Crystal record: In2S2Se (P-3m1)

This crystal was modelled from Sc2S2Se (P-3m1; itself a randomly generated crystal) by replacing Sc by In.

PBE+D3(BJ): plane-wave DFT (our DFT code), gave the structure
r2SCAN+rVV10: meta-GGA DFT (VASP), at the PBE+D3(BJ) geometry

Computing times, on virtual CPUs of a shared Intel Xeon (Granite Rapids) server
Method | k-points | One run
PBE+D3(BJ) (our DFT code) | 11×11×4 | 49 s on 1 CPU
r2SCAN+rVV10 (VASP) | 11×11×4 | not given
HSE03 (our DFT code) | 6×6×2 | 2.8 min on 1 CPU
One run is the wall time to compute the 5-atom cell from scratch, at fixed geometry with those k-points, plus any analysis of its bands, orbitals and charges, which differs between methods.

A machine-learned potential finds that this structure, once disturbed, distorts and gains at least 223 meV per atom. The density of states is a broadened average over interpolated bands, and can be 20% or more from the value at the Fermi level itself. The formation energy's elemental references include the S8 molecule.

The crystal is trigonal (P-3m1). Its primitive cell in extended XYZ format, in Å:
5
Lattice="3.9679 0 0 -1.984 3.4363 0 0 0 9.926" pbc="T T T"
S 1.984 1.145 1.401
S 0 2.291 8.525
In 0 0 7.435
In 0 0 2.491
Se 0 0 4.963

Property | PBE+D3(BJ) | r2SCAN+rVV10
Formation energy (eV/atom) | −0.355 | n/a
Volume per atom (Å³) | 27.07 | n/a
Density of states at E_F (states/eV per atom) | 0.35 | 0.20
Highest phonon at Γ (cm⁻¹) | 291 | n/a

It has no band gap in PBE+D3(BJ).

At 0 K, PBE+D3(BJ) finds it unstable, with imaginary vibration at the zone centre (down to 125i cm⁻¹).